Relaxed structures from a DFT study of an interstitial O2 molecule in amorphous In-Zn oxide (In:Zn = 2:1)

They can include metastable forms and reference structures, such as a clean host or a free molecule. Learned potentials proposed many of the starting structures, and made any amorphous part.

A periodic cell (In48O98Zn24, net moment 2 μB), relaxed in r2SCAN:
170
Lattice="13.0111 0 0 0 13.0111 0 0 0 13.0111" pbc="T T T"
O 4.926 6.221 0.147
O 8.955 12.683 0.068
In 12.134 8.035 0.229
In 1.882 9.615 0.234
O 8.185 6.517 0.252
O 7.879 2.74 0.409
Zn 1.664 6.338 0.357
O 5.617 8.955 0.369
O 4.157 3.554 0.5
In 11.911 4.024 0.632
O 11.011 1.961 0.755
In 2.068 12.792 0.829
In 2.077 3.053 0.888
O 12.748 6.007 0.962
Zn 5.988 2.993 1.138
O 2.716 7.919 1.134
O 6.667 11.369 1.099
O 10.766 11.061 1.331
O 0.08 12.574 1.292
Zn 6.606 0.218 1.44
O 9.929 4.509 1.419
In 6.443 7.155 1.389
O 3.115 11.083 1.379
Zn 4.996 10.425 1.466
O 0.33 9.361 1.593
In 9.305 9.489 1.623
O 2.218 5.034 1.838
O 10.759 7.998 1.765
O 6.39 4.869 1.871
In 9.268 2.469 1.977
In 9.477 6.412 2.026
O 2.448 1.385 2.104
In 4.249 5.299 2.111
O 0.224 3.221 2.174
O 8.314 0.608 2.539
In 12.334 1.316 2.464
Zn 9.628 12.248 2.505
O 8.031 7.897 2.644
O 5.875 1.607 2.687
Zn 1.605 8.251 2.747
In 12.404 10.918 2.714
Zn 0.452 5.266 2.767
O 4.979 7.119 2.925
In 3.965 1.86 3.426
O 5.063 10.363 3.402
O 8.975 10.589 3.369
Zn 2.994 11.177 3.377
O 11.287 12.62 3.441
O 10.668 2.268 3.612
O 8.208 3.412 3.727
Zn 6.592 4.597 3.744
O 4.589 3.956 3.887
O 0.813 6.918 3.878
In 7.048 10.524 3.899
O 1.03 11.673 3.909
O 2.561 9.344 4.019
O 9.89 6.164 4.082
O 3.677 12.884 4.25
In 7.358 1.489 4.343
O 12.111 9.308 4.275
O 12.225 4.827 4.355
In 4.575 8.537 4.406
O 12.942 1.404 4.637
In 10.184 4.079 4.563
In 11.741 7.139 4.614
Zn 8.21 7.411 4.681
O 2.522 2.361 4.881
In 0.626 3.386 5.091
O 6.718 12.259 5.105
In 1.695 0.39 5.223
In 10.876 0.677 5.159
O 6.981 5.864 5.182
O 6.85 8.806 5.152
In 1.008 10.151 5.376
Zn 10.68 9.836 5.529
O 8.89 1.067 5.737
In 1.865 6.743 5.747
In 4.639 11.939 5.841
O 6.311 2.53 5.89
In 3.905 3.751 5.938
O 3.928 7.196 5.862
O 9.839 8.084 5.94
O 1.992 4.741 6.071
O 10.08 11.534 6.118
O 4.602 9.929 6.251
O 2.401 11.631 6.273
O 9.477 3.806 6.501
In 7.424 4.309 6.542
O 12.693 6.88 6.541
O 1.636 8.636 6.642
In 8.212 12.253 6.649
Zn 5.698 6.629 6.684
O 12.368 10.179 6.818
O 12.558 3.432 6.894
Zn 6.376 9.387 6.963
O 11.164 0.723 7.258
O 1.349 0.952 7.273
O 5.139 4.86 7.277
O 3.982 2.353 7.48
Zn 12.953 8.512 7.648
In 3.446 8.72 7.66
O 5.176 12.768 7.657
In 12.534 5.228 7.77
O 7.621 6.142 7.834
In 9.389 7.208 7.77
In 5.918 1.802 7.912
In 9.428 2.178 7.91
O 7.358 10.716 7.911
In 11.433 11.706 7.868
O 5.425 8.105 8.092
In 12.686 1.816 8.197
In 2.129 12.221 8.232
O 8.07 0.489 8.34
O 7.49 3.237 8.448
O 10.707 5.825 8.489
O 2.643 6.82 8.546
Zn 3.918 5.321 8.758
Zn 2.795 2.123 8.881
O 2.564 10.251 9.004
O 0.168 12.056 9.061
O 11.005 2.521 9.323
In 6.206 12.065 9.3
Zn 8.468 10.059 9.433
O 10.152 11.24 9.377
O 9.545 8.448 9.469
O 12.985 8.619 9.538
In 7.117 5.008 9.572
O 0.987 2.363 9.718
O 2.824 0.331 9.848
O 0.103 5.515 9.819
O 5.802 1.117 10.012
O 3.418 3.799 10.029
Zn 5.422 7.871 10.036
Zn 9.143 12.746 9.968
O 5.311 5.93 10.094
In 1.683 7.29 10.324
Zn 11.162 8.992 10.436
In 0.533 10.507 10.368
In 10.973 5.589 10.503
O 7.699 11.525 10.626
In 1.419 4.126 10.74
O 8.752 5.703 10.714
O 6.984 8.774 10.668
Zn 3.545 10.357 10.676
O 9.045 1.371 10.926
O 3.639 8.423 10.921
Zn 1.08 0.801 10.974
O 5.027 11.466 11.064
In 4.274 0.48 11.407
In 10.989 1.945 11.431
O 6.653 3.917 11.384
O 12.302 0.337 11.548
In 7.151 1.856 11.501
In 8.643 7.717 11.497
In 4.539 4.73 11.719
O 2.45 5.731 11.68
O 10.854 7.366 11.657
O 12.032 10.134 11.805
O 1.968 11.096 11.809
O 10.67 4.041 11.85
O 0.917 8.038 12.123
In 6.813 10.359 12.184
O 9.665 12.111 12.271
O 2.496 1.141 12.361
O 0.579 3.377 12.46
In 8.508 4.557 12.57
Zn 4.12 7.865 12.7
O 8.663 9.432 12.709
O 5.748 1.041 12.839
Zn 11.861 11.863 12.794

A periodic cell (In48O98Zn24, net moment 2 μB), relaxed in HSE06:
170
Lattice="13.0111 0 0 0 13.0111 0 0 0 13.0111" pbc="T T T"
O 8.936 12.647 0.037
O 4.923 6.223 0.157
In 12.14 7.985 0.249
In 1.837 9.622 0.232
O 8.176 6.51 0.259
O 7.88 2.764 0.407
Zn 1.674 6.332 0.366
O 5.632 8.947 0.387
O 4.147 3.577 0.478
In 11.924 4.003 0.605
O 11.006 1.965 0.753
In 2.092 3.078 0.896
In 2.082 12.82 0.881
O 12.752 5.981 0.966
O 6.585 11.425 0.989
Zn 5.974 3.001 1.128
O 2.69 7.944 1.126
O 0.098 12.594 1.319
Zn 6.599 0.248 1.42
O 9.942 4.519 1.387
In 6.442 7.152 1.4
O 3.081 11.087 1.38
O 10.771 11.058 1.35
Zn 4.986 10.44 1.451
O 0.305 9.363 1.598
In 9.319 9.483 1.614
O 10.743 7.984 1.739
O 6.368 4.869 1.889
O 2.232 5.038 1.856
In 9.274 2.483 1.961
In 9.479 6.401 2.027
O 2.494 1.425 2.1
O 0.222 3.21 2.137
In 4.255 5.3 2.117
O 8.316 0.631 2.517
In 12.323 1.33 2.461
Zn 9.617 12.246 2.546
O 5.873 1.614 2.704
O 8.044 7.855 2.655
In 12.397 10.923 2.725
Zn 0.448 5.237 2.772
Zn 1.586 8.261 2.75
O 4.97 7.119 2.923
O 8.897 10.587 3.31
O 5.067 10.344 3.385
Zn 2.988 11.169 3.383
O 11.29 12.629 3.447
In 3.974 1.858 3.457
O 10.672 2.277 3.6
O 8.232 3.425 3.707
Zn 6.59 4.582 3.756
O 4.584 3.945 3.905
O 0.806 6.91 3.881
O 1.013 11.663 3.928
O 2.55 9.344 4.022
In 7.022 10.502 3.951
O 9.95 6.155 4.07
In 7.385 1.514 4.324
O 12.104 9.291 4.287
O 3.67 12.877 4.263
O 12.257 4.785 4.378
In 4.556 8.54 4.391
O 12.956 1.417 4.629
In 10.201 4.079 4.554
In 11.765 7.127 4.626
Zn 8.213 7.403 4.689
O 2.531 2.346 4.908
In 10.892 0.697 5.14
In 0.643 3.373 5.147
O 6.71 12.232 5.123
In 1.688 0.387 5.233
O 7.002 5.849 5.194
O 6.832 8.789 5.167
In 1.007 10.154 5.385
Zn 10.693 9.796 5.577
O 8.904 1.034 5.689
In 1.868 6.74 5.731
O 3.916 7.211 5.845
O 6.363 2.533 5.893
In 3.908 3.754 5.947
In 4.631 11.948 5.855
O 9.816 8.056 5.973
O 2.017 4.75 6.053
O 10.064 11.499 6.126
O 4.589 9.942 6.236
O 2.387 11.643 6.283
O 9.48 3.783 6.478
In 7.436 4.316 6.561
O 12.698 6.87 6.551
O 1.638 8.625 6.622
In 8.216 12.252 6.636
Zn 5.686 6.632 6.663
O 12.374 10.176 6.826
O 12.601 3.447 6.95
Zn 6.355 9.405 6.969
O 11.191 0.722 7.213
O 1.342 0.952 7.275
O 5.131 4.875 7.263
O 4.014 2.373 7.49
In 3.439 8.726 7.645
O 5.204 12.78 7.644
Zn 12.98 8.515 7.656
In 12.524 5.245 7.794
In 9.384 7.205 7.805
In 11.427 11.715 7.843
In 5.94 1.803 7.903
In 9.435 2.175 7.875
O 7.637 6.13 7.854
O 7.353 10.73 7.906
O 5.408 8.109 8.08
In 12.688 1.805 8.209
In 2.114 12.228 8.239
O 8.083 0.522 8.293
O 7.496 3.249 8.45
O 10.703 5.827 8.511
O 2.646 6.845 8.568
Zn 3.924 5.336 8.759
Zn 2.811 2.131 8.887
O 2.58 10.259 8.969
O 0.156 12.046 9.04
O 10.977 2.436 9.31
O 10.142 11.286 9.339
In 6.19 12.056 9.293
Zn 8.498 10.084 9.416
O 9.551 8.455 9.485
O 13.008 8.624 9.547
In 7.127 5.008 9.583
O 0.988 2.375 9.717
O 2.833 0.34 9.835
O 0.089 5.508 9.828
Zn 9.099 12.771 9.924
O 5.818 1.108 10.002
O 3.409 3.822 10.034
Zn 5.415 7.866 10.026
O 5.324 5.923 10.095
In 1.712 7.313 10.348
In 0.509 10.524 10.357
In 10.973 5.592 10.519
Zn 11.189 8.951 10.458
O 7.684 11.513 10.603
In 1.421 4.141 10.73
O 8.757 5.704 10.731
O 6.979 8.75 10.686
Zn 3.521 10.352 10.663
O 3.642 8.424 10.939
Zn 1.088 0.842 11.002
O 9.021 1.347 10.97
O 5.012 11.467 11.025
In 4.285 0.468 11.394
In 10.962 1.922 11.422
O 6.657 3.93 11.383
In 7.136 1.882 11.491
In 8.633 7.716 11.512
O 12.306 0.359 11.565
In 4.535 4.753 11.718
O 2.446 5.742 11.677
O 10.851 7.353 11.673
O 10.693 4.02 11.826
O 12.032 10.155 11.787
O 1.952 11.048 11.782
O 0.893 8.028 12.132
In 6.802 10.345 12.165
O 9.628 12.062 12.275
O 2.52 1.085 12.369
O 0.625 3.39 12.458
In 8.511 4.565 12.573
Zn 4.124 7.878 12.729
O 8.641 9.421 12.724
O 5.734 1.094 12.819
Zn 11.896 11.862 12.808

A periodic cell (In48O98Zn24, charge -1, net moment 1 μB), relaxed in r2SCAN:
170
Lattice="13.0111 0 0 0 13.0111 0 0 0 13.0111" pbc="T T T"
O 4.944 6.217 0.136
In 1.855 9.603 0.204
O 8.984 12.667 0.174
Zn 1.689 6.334 0.34
O 8.204 6.522 0.259
In 12.135 8.007 0.264
O 7.944 2.723 0.35
O 5.645 8.948 0.359
O 4.177 3.548 0.475
In 11.933 4.018 0.616
O 11.043 1.982 0.721
In 2.055 12.772 0.763
In 2.099 3.028 0.854
O 12.775 5.985 0.958
Zn 6.019 2.965 1.083
O 2.74 7.927 1.111
O 6.615 11.374 1.108
O 10.834 10.903 1.337
O 0.076 12.568 1.262
Zn 6.684 0.235 1.378
O 9.944 4.499 1.401
In 6.456 7.154 1.381
Zn 4.956 10.414 1.43
O 3.083 11.068 1.367
O 0.345 9.32 1.603
In 9.34 9.435 1.654
O 6.424 4.84 1.846
O 2.244 5.019 1.806
O 10.777 7.916 1.821
In 9.296 2.468 1.964
O 2.447 1.35 2.072
In 4.277 5.269 2.087
In 9.459 6.358 2.077
O 0.256 3.201 2.151
Zn 9.626 12.244 2.319
In 12.346 1.301 2.443
O 8.309 0.643 2.522
O 5.87 1.607 2.649
O 8.042 7.859 2.668
Zn 1.638 8.229 2.734
In 12.404 10.9 2.714
Zn 0.49 5.234 2.75
O 4.995 7.089 2.918
O 8.929 10.638 3.307
In 3.966 1.831 3.39
O 5.027 10.334 3.369
Zn 2.985 11.152 3.363
O 11.255 12.629 3.371
O 10.699 2.281 3.588
O 8.238 3.432 3.723
Zn 6.608 4.592 3.732
In 7.011 10.551 3.834
O 4.604 3.943 3.861
O 0.856 6.886 3.868
O 1.013 11.643 3.907
O 2.559 9.322 4.025
O 9.911 6.129 4.133
O 3.668 12.862 4.235
In 7.352 1.503 4.293
O 12.253 4.805 4.335
O 12.118 9.267 4.288
In 4.585 8.517 4.398
O 12.94 1.378 4.631
In 10.209 4.039 4.616
In 11.781 7.101 4.573
Zn 8.204 7.419 4.706
O 2.538 2.341 4.849
In 10.866 0.656 5.13
In 0.656 3.366 5.07
O 6.833 8.824 5.115
O 6.662 12.232 5.104
In 1.697 0.366 5.196
O 6.998 5.846 5.187
In 1.006 10.122 5.382
O 8.88 0.983 5.6
Zn 10.702 9.796 5.561
In 1.886 6.717 5.754
In 4.62 11.918 5.845
O 6.316 2.548 5.853
In 3.949 3.731 5.913
O 3.947 7.178 5.859
O 9.78 8.097 5.955
O 2.032 4.714 6.051
O 10.111 11.511 6.127
O 4.592 9.905 6.234
O 2.387 11.605 6.256
O 9.492 3.695 6.546
In 7.469 4.284 6.543
O 12.691 6.847 6.532
O 1.642 8.607 6.648
In 8.222 12.242 6.579
Zn 5.717 6.615 6.686
O 12.364 10.142 6.829
O 12.575 3.416 6.856
Zn 6.38 9.397 6.934
O 1.375 0.954 7.232
O 11.104 0.732 7.287
O 5.146 4.853 7.278
O 4.022 2.317 7.441
Zn 12.958 8.474 7.652
In 3.459 8.723 7.66
O 5.004 12.69 7.728
In 12.5 5.189 7.766
O 7.628 6.137 7.825
In 9.384 7.219 7.783
In 5.956 1.751 7.861
O 7.386 10.714 7.883
In 11.449 11.707 7.862
In 9.4 2.147 8.139
O 5.446 8.112 8.085
O 7.848 0.535 8.175
In 12.71 1.795 8.16
In 2.236 12.261 8.209
O 7.489 3.257 8.469
O 10.694 5.823 8.489
O 2.662 6.83 8.548
Zn 3.94 5.341 8.748
Zn 2.855 2.162 8.868
O 2.599 10.276 9.002
O 0.22 12.08 8.98
O 11.116 2.616 9.325
In 6.29 12.113 9.268
Zn 8.464 10.041 9.405
O 10.233 11.157 9.412
O 9.56 8.442 9.48
O 0.007 8.642 9.537
O 1.04 2.415 9.643
In 7.124 5.025 9.573
O 0.107 5.539 9.8
O 2.841 0.372 9.854
O 5.818 1.139 10
O 3.45 3.816 10.014
Zn 5.444 7.899 10.033
O 5.327 5.956 10.095
In 1.686 7.314 10.316
In 0.576 10.563 10.319
Zn 11.176 9.067 10.434
Zn 9.363 12.565 10.359
In 10.991 5.621 10.508
O 9.078 1.459 10.616
O 7.746 11.516 10.622
In 1.435 4.151 10.708
O 8.763 5.726 10.712
O 7.006 8.8 10.668
Zn 3.597 10.383 10.669
Zn 1.129 0.868 10.934
O 3.65 8.444 10.917
O 5.079 11.492 11.058
In 4.319 0.497 11.395
In 7.222 1.85 11.445
In 11.023 1.953 11.41
O 6.674 3.92 11.378
O 12.377 0.382 11.476
In 8.66 7.733 11.507
In 4.562 4.731 11.704
O 2.474 5.741 11.655
O 10.873 7.401 11.66
O 10.682 4.057 11.836
O 12.109 10.17 11.772
O 2.007 11.103 11.799
O 0.909 7.997 12.136
In 6.858 10.393 12.207
O 9.95 12.473 12.309
O 2.54 1.167 12.351
O 0.602 3.384 12.426
In 8.528 4.571 12.561
Zn 4.141 7.868 12.687
O 8.68 9.427 12.737
O 5.805 1.083 12.808
Zn 11.834 11.864 12.781

A periodic cell (In48O98Zn24, charge -1, net moment 1 μB), relaxed in HSE06:
170
Lattice="13.0111 0 0 0 13.0111 0 0 0 13.0111" pbc="T T T"
O 4.94 6.219 0.146
In 1.809 9.605 0.198
O 9.018 12.664 0.18
Zn 1.706 6.321 0.344
O 8.196 6.508 0.271
In 12.147 7.934 0.299
O 7.93 2.759 0.369
O 5.658 8.94 0.385
O 4.172 3.568 0.456
In 11.95 3.991 0.593
O 11.035 1.985 0.725
In 2.063 12.792 0.806
In 2.121 3.041 0.855
O 12.788 5.95 0.965
O 6.539 11.43 0.993
Zn 6.003 2.981 1.094
O 2.715 7.945 1.093
O 0.087 12.579 1.276
Zn 6.68 0.262 1.362
O 9.962 4.508 1.379
In 6.454 7.148 1.394
Zn 4.95 10.432 1.42
O 10.844 10.888 1.352
O 3.051 11.067 1.366
O 0.325 9.311 1.607
In 9.352 9.419 1.645
O 2.261 5.014 1.818
O 10.763 7.894 1.806
O 6.395 4.853 1.877
In 9.3 2.482 1.953
O 2.499 1.38 2.063
O 0.26 3.179 2.112
In 4.279 5.277 2.098
In 9.458 6.342 2.087
Zn 9.614 12.244 2.311
In 12.334 1.31 2.437
O 8.309 0.669 2.513
O 5.87 1.617 2.674
O 8.054 7.818 2.683
Zn 1.64 8.239 2.732
In 12.402 10.904 2.715
Zn 0.5 5.195 2.752
O 4.978 7.101 2.915
O 8.855 10.641 3.229
In 3.974 1.83 3.42
O 5.037 10.331 3.357
Zn 2.985 11.151 3.367
O 11.251 12.637 3.357
O 10.698 2.288 3.584
O 8.259 3.452 3.708
Zn 6.6 4.583 3.754
O 4.593 3.936 3.881
O 0.869 6.875 3.861
In 6.996 10.537 3.891
O 0.995 11.632 3.921
O 2.556 9.328 4.027
O 9.978 6.128 4.129
In 7.383 1.534 4.285
O 12.291 4.766 4.346
O 12.112 9.242 4.301
O 3.66 12.858 4.252
In 4.575 8.53 4.388
O 12.953 1.386 4.613
In 10.227 4.045 4.603
In 11.827 7.083 4.56
Zn 8.2 7.423 4.723
O 2.543 2.328 4.872
In 10.868 0.657 5.1
In 0.669 3.349 5.121
O 6.802 8.816 5.126
O 6.666 12.205 5.131
In 1.688 0.364 5.203
O 7.014 5.842 5.204
In 1.005 10.124 5.385
O 8.888 0.97 5.586
Zn 10.705 9.756 5.598
In 1.896 6.715 5.736
O 3.937 7.199 5.842
O 6.363 2.559 5.858
In 3.946 3.734 5.924
In 4.617 11.934 5.86
O 2.049 4.723 6.035
O 9.713 8.1 6.006
O 10.092 11.488 6.111
O 4.575 9.925 6.231
O 2.372 11.62 6.265
O 9.494 3.698 6.519
O 12.695 6.845 6.526
In 7.476 4.301 6.561
O 1.645 8.599 6.624
In 8.228 12.245 6.589
Zn 5.702 6.622 6.673
O 12.369 10.147 6.831
O 12.609 3.442 6.903
Zn 6.357 9.421 6.944
O 11.15 0.73 7.215
O 1.359 0.956 7.231
O 5.134 4.869 7.262
O 4.051 2.34 7.452
Zn 12.98 8.481 7.649
In 3.449 8.728 7.645
O 5.084 12.723 7.697
In 12.5 5.219 7.778
In 9.372 7.222 7.826
In 11.439 11.722 7.828
In 5.979 1.758 7.857
O 7.64 6.128 7.854
O 7.382 10.724 7.886
In 9.404 2.141 8.054
O 5.427 8.119 8.074
O 7.899 0.556 8.172
In 12.705 1.797 8.165
In 2.183 12.26 8.214
O 7.499 3.266 8.463
O 10.701 5.841 8.508
O 2.665 6.851 8.564
Zn 3.945 5.349 8.751
Zn 2.865 2.159 8.87
O 2.594 10.277 8.971
O 0.193 12.065 8.971
O 11.065 2.52 9.3
O 10.182 11.253 9.339
In 6.288 12.112 9.27
Zn 8.515 10.078 9.389
O 9.576 8.455 9.51
O 0.035 8.629 9.536
O 1.034 2.42 9.641
In 7.136 5.017 9.587
O 2.842 0.369 9.832
O 0.095 5.52 9.802
O 5.829 1.134 9.994
O 3.441 3.83 10.019
Zn 5.44 7.888 10.022
O 5.339 5.943 10.092
In 1.718 7.33 10.337
In 0.559 10.562 10.304
Zn 9.309 12.602 10.35
In 10.993 5.61 10.517
Zn 11.228 8.973 10.475
O 7.726 11.493 10.616
O 9.046 1.466 10.713
In 1.44 4.159 10.697
O 8.773 5.72 10.728
O 7 8.762 10.696
Zn 3.572 10.378 10.653
O 3.654 8.443 10.929
Zn 1.132 0.896 10.953
O 5.06 11.493 11.006
In 4.324 0.478 11.377
In 10.993 1.935 11.402
O 6.675 3.937 11.382
O 12.375 0.41 11.494
In 7.19 1.881 11.458
In 8.653 7.725 11.523
O 2.471 5.749 11.646
In 4.56 4.75 11.705
O 10.876 7.363 11.689
O 12.102 10.191 11.732
O 10.71 4.037 11.82
O 1.99 11.054 11.773
O 0.88 7.988 12.137
In 6.854 10.367 12.193
O 9.93 12.419 12.306
O 2.558 1.111 12.351
O 0.651 3.397 12.424
In 8.538 4.574 12.565
Zn 4.151 7.882 12.711
O 5.781 1.121 12.795
O 8.665 9.405 12.752
Zn 11.836 11.863 12.775

A periodic cell (In48O98Zn24, charge -2), relaxed in r2SCAN:
170
Lattice="13.0111 0 0 0 13.0111 0 0 0 13.0111" pbc="T T T"
O 4.976 6.302 0.077
O 8.196 6.514 0.214
In 12.096 7.994 0.215
In 1.722 9.592 0.175
Zn 1.658 6.319 0.327
O 7.986 2.798 0.365
O 5.583 9.105 0.379
O 4.147 3.649 0.477
O 4.362 12.41 0.504
In 11.925 4.044 0.641
O 11.074 1.978 0.758
In 2.08 3.036 0.839
O 6.834 11.6 0.808
In 2.281 12.765 0.907
Zn 6.056 3.062 1.019
O 12.742 6.012 0.968
O 2.669 7.904 1.084
Zn 5.991 0.289 1.27
In 6.446 7.223 1.34
Zn 4.737 10.622 1.306
O 10.74 11.141 1.274
O 0.184 12.595 1.303
O 9.966 4.523 1.433
O 0.223 9.295 1.597
In 9.329 9.534 1.585
O 2.694 10.803 1.592
O 10.726 7.995 1.749
O 6.386 4.889 1.838
O 2.218 5.038 1.826
O 7.745 11.073 1.811
In 9.303 2.452 1.963
In 9.448 6.416 2.014
In 4.251 5.328 2.053
O 2.424 1.445 2.153
O 0.237 3.245 2.169
In 12.407 1.306 2.451
Zn 9.574 12.203 2.54
O 8.408 0.672 2.624
O 5.865 1.659 2.643
O 8.016 7.903 2.614
Zn 1.633 8.322 2.717
In 12.448 10.963 2.676
Zn 0.468 5.279 2.77
O 4.977 7.146 2.863
O 5.104 10.405 3.256
In 3.966 1.927 3.419
O 11.299 12.618 3.43
Zn 3.003 11.159 3.47
O 10.722 2.29 3.612
O 9.236 10.394 3.624
O 8.228 3.447 3.743
Zn 6.583 4.584 3.708
O 0.804 6.962 3.836
In 7.14 10.496 3.82
O 4.578 4.007 3.887
O 1.031 11.699 3.981
O 9.921 6.179 4.059
O 2.57 9.307 4.09
O 3.715 12.923 4.233
In 7.387 1.476 4.299
In 4.626 8.591 4.334
O 12.117 9.368 4.3
O 12.264 4.846 4.386
In 10.227 4.102 4.529
O 12.981 1.409 4.627
In 11.738 7.226 4.602
Zn 8.217 7.408 4.65
O 2.538 2.396 4.909
O 6.803 12.24 5.003
In 10.884 0.692 5.126
In 0.628 3.385 5.103
O 6.84 8.795 5.088
In 1.733 0.404 5.243
O 6.993 5.855 5.152
Zn 10.416 9.93 5.183
In 1.004 10.175 5.408
In 1.9 6.8 5.658
O 8.897 1.102 5.792
O 6.327 2.548 5.844
O 3.97 7.22 5.791
In 4.731 11.988 5.802
In 3.886 3.776 5.942
O 9.82 8.098 5.884
O 1.975 4.801 6.085
O 4.669 9.973 6.211
O 10.067 11.524 6.185
O 2.52 11.676 6.288
O 9.556 3.795 6.482
In 7.509 4.275 6.468
O 12.694 6.939 6.517
Zn 5.706 6.598 6.616
O 1.669 8.633 6.642
In 8.18 12.282 6.658
O 12.623 3.411 6.947
Zn 6.421 9.373 6.918
O 12.523 10.262 6.888
O 11.25 0.718 7.204
O 1.385 0.956 7.285
O 5.146 4.841 7.266
O 3.957 2.317 7.46
O 5.628 12.831 7.48
Zn 12.976 8.549 7.65
In 3.492 8.749 7.606
In 12.639 5.261 7.706
In 9.458 7.164 7.7
O 7.684 6.088 7.772
In 11.437 11.695 7.838
In 5.898 1.89 7.902
In 9.497 2.103 7.852
O 7.432 10.663 7.881
O 5.458 8.077 8.028
In 12.722 1.78 8.245
In 2.141 12.232 8.249
O 7.549 3.187 8.404
O 10.779 5.786 8.431
O 8.415 0.332 8.486
O 2.69 6.845 8.533
Zn 3.925 5.333 8.734
O 2.619 10.259 8.947
Zn 2.864 2.091 8.962
O 0.182 12.146 9.075
Zn 8.542 9.988 9.344
In 6.403 12.125 9.291
O 10.986 2.394 9.369
O 9.571 8.373 9.409
In 7.169 5.004 9.513
O 0.001 8.659 9.542
O 10.394 11.019 9.489
O 1.023 2.33 9.756
O 0.16 5.522 9.775
O 2.94 0.3 9.877
O 5.902 1.098 9.97
O 3.445 3.804 9.994
O 5.346 5.899 10.043
Zn 5.39 7.839 9.983
Zn 9.391 12.553 10.142
In 1.714 7.316 10.3
In 0.515 10.568 10.349
Zn 11.147 9.122 10.406
In 11.038 5.604 10.454
O 8.82 5.686 10.65
O 6.988 8.652 10.619
Zn 3.593 10.37 10.628
O 7.859 11.397 10.596
In 1.451 4.128 10.722
O 3.661 8.421 10.897
O 5.168 11.399 10.894
Zn 1.1 0.799 11.052
O 9.159 1.035 11.284
O 6.746 3.931 11.31
In 7.3 1.877 11.403
In 8.688 7.681 11.439
O 12.301 0.291 11.548
In 11.023 1.924 11.498
In 4.322 0.384 11.551
O 2.489 5.731 11.648
O 10.885 7.385 11.591
In 4.574 4.757 11.689
O 2.027 11.034 11.735
O 10.71 4.056 11.82
O 12.105 10.142 11.865
In 6.832 10.254 12.049
O 0.878 7.951 12.1
O 2.447 1.214 12.387
O 0.566 3.439 12.438
In 8.587 4.58 12.525
O 8.688 9.375 12.646
O 5.783 1.436 12.702
Zn 4.101 7.95 12.723
Zn 11.854 11.899 12.827
